Relaxed crystal structures

SrCrO2 (P4/mmm), relaxed in r2SCAN+U:
{"group": "P4/mmm", "cell": {"a": 3.994, "c": 3.421}, "sites": [["Sr", "1d", 0.5, 0.5, 0.5], ["Cr", "1a", 0, 0, 0], ["O", "2f", 0, 0.5, 0]]}

Cr2SnO4 (R-3m), relaxed in r2SCAN+U:
{"group": "R-3m", "cell": {"a": 5.831, "c": 21.369}, "sites": [["Sn", "6c", 0, 0, 0.2153], ["Cr", "3a", 0, 0, 0], ["Cr", "9e", 0.5, 0, 0], ["O", "6c", 0, 0, 0.38], ["O", "18h", 0.8294, 0.1706, 0.0514]]}

CaCr3O4 (Pm-3n), relaxed in r2SCAN+U:
{"group": "Pm-3n", "cell": {"a": 5.674}, "sites": [["Ca", "2a", 0, 0, 0], ["Cr", "6c", 0.25, 0, 0.5], ["O", "8e", 0.25, 0.25, 0.25]]}

Mn3CrO4 (Cmmm), relaxed in r2SCAN+U:
{"group": "Cmmm", "cell": {"a": 9.499, "b": 6.136, "c": 3.021}, "sites": [["Cr", "2a", 0, 0, 0], ["Mn", "2b", 0.5, 0, 0], ["Mn", "4f", 0.25, 0.25, 0.5], ["O", "4g", 0.2748, 0, 0], ["O", "4j", 0, 0.2299, 0.5]]}

Ag3Cr7O12 (P63/mcm), relaxed in r2SCAN+U:
{"group": "P6_3/mcm", "cell": {"a": 5.094, "c": 21.813}, "sites": [["Ag", "6g", 0.6566, 0, 0.25], ["Cr", "2b", 0, 0, 0], ["Cr", "4e", 0, 0, 0.1156], ["Cr", "8h", "1/3", "2/3", 0.1029], ["O", "12k", 0.3066, 0, 0.0593], ["O", "12k", 0.6502, 0, 0.1537]]}

Au3Cr7O12 (P63/mcm), relaxed in r2SCAN+U:
{"group": "P6_3/mcm", "cell": {"a": 5.115, "c": 21.693}, "sites": [["Au", "6g", 0.6565, 0, 0.25], ["Cr", "2b", 0, 0, 0], ["Cr", "4e", 0, 0, 0.1161], ["Cr", "8h", "1/3", "2/3", 0.103], ["O", "12k", 0.3062, 0, 0.0595], ["O", "12k", 0.6504, 0, 0.1538]]}

Au3Cr7O12 (P-31m), relaxed in r2SCAN+U:
{"group": "P-31m", "cell": {"a": 5.143, "c": 10.765}, "sites": [["Au", "1b", 0, 0, 0.5], ["Au", "2d", "1/3", "2/3", 0.5], ["Cr", "1a", 0, 0, 0], ["Cr", "6k", 0.6622, 0, 0.2128], ["O", "6k", 0.3104, 0, 0.1164], ["O", "2e", 0, 0, 0.3059], ["O", "4h", "1/3", "2/3", 0.3065]]}

Au3Cr11O18 (P-1), relaxed in r2SCAN+U:
{"group": "P-1", "cell": {"a": 10.077, "b": 5.054, "c": 15.483, "alpha": 93.19, "beta": 83.73, "gamma": 120.05}, "sites": [["Au", "2i", 0.0802, 0.3354, 0.5044], ["Au", "2i", 0.2508, 0.0024, 0.5026], ["Au", "2i", 0.4164, 0.6638, 0.5042], ["Cr", "2i", 0.1634, 0.6648, 0.0101], ["Cr", "2i", 0.6662, 0.6697, 0.0178], ["Cr", "2i", 0.9765, 0.0042, 0.1358], ["Cr", "2i", 0.4791, -0.0044, 0.1351], ["Cr", "2i", 0.3059, 0.327, 0.1478], ["Cr", "2i", 0.8084, 0.3374, 0.1634], ["Cr", "2i", 0.9407, -0.0099, 0.3066], ["Cr", "2i", 0.4572, 0.0072, 0.3055], ["Cr", "2i", 0.1124, 0.6602, 0.2928], ["Cr", "2i", 0.6235, 0.6726, 0.2929], ["Cr", "2i", 0.2802, 0.3301, 0.309], ["O", "2i", 0.1669, 0.3279, 0.0686], ["O", "2i", 0.3243, 0.0265, 0.0695], ["O", "2i", 0.472, 0.64, 0.071], ["O", "2i", 0.6671, 0.3335, 0.0762], ["O", "2i", 0.822, 0.0314, 0.0753], ["O", "2i", 0.9758, 0.6421, 0.0743], ["O", "2i", 0.1281, 0.015, 0.2239], ["O", "2i", 0.451, 0.3049, 0.2229], ["O", "2i", 0.3066, 0.6633, 0.2235], ["O", "2i", 0.6166, 0.0005, 0.2187], ["O", "2i", 0.9661, 0.3108, 0.22], ["O", "2i", 0.8102, 0.6977, 0.2188], ["O", "2i", 0.1049, 0.3444, 0.3657], ["O", "2i", 0.269, 0.988, 0.3644], ["O", "2i", 0.443, 0.6661, 0.3653], ["O", "2i", 0.5986, 0.3468, 0.3624], ["O", "2i", 0.7643, 0.9719, 0.3647], ["O", "2i", 0.9533, 0.6829, 0.3624]]}

Au3Cr7O12 (P-62m), relaxed in r2SCAN+U:
{"group": "P-62m", "cell": {"a": 5.14, "c": 21.537}, "sites": [["Au", "3f", 0.6553, 0, 0], ["Au", "1b", 0, 0, 0.5], ["Au", "2d", "1/3", "2/3", 0.5], ["Cr", "2e", 0, 0, 0.1341], ["Cr", "4h", "1/3", "2/3", 0.1477], ["Cr", "2e", 0, 0, 0.2508], ["Cr", "6i", 0.3365, 0, 0.3567], ["O", "6i", 0.6498, 0, 0.0968], ["O", "6i", 0.305, 0, 0.191], ["O", "6i", 0.6875, 0, 0.3085], ["O", "2e", 0, 0, 0.4032], ["O", "4h", "1/3", "2/3", 0.403]]}

Au3Cr7O12 (P63/mcm), relaxed in HSE06:
{"group": "P6_3/mcm", "cell": {"a": 5.112, "c": 21.585}, "sites": [["Au", "6g", 0.6569, 0, 0.25], ["Cr", "2b", 0, 0, 0], ["Cr", "4e", 0, 0, 0.1163], ["Cr", "8h", "1/3", "2/3", 0.1033], ["O", "12k", 0.3052, 0, 0.06], ["O", "12k", 0.6504, 0, 0.1538]]}
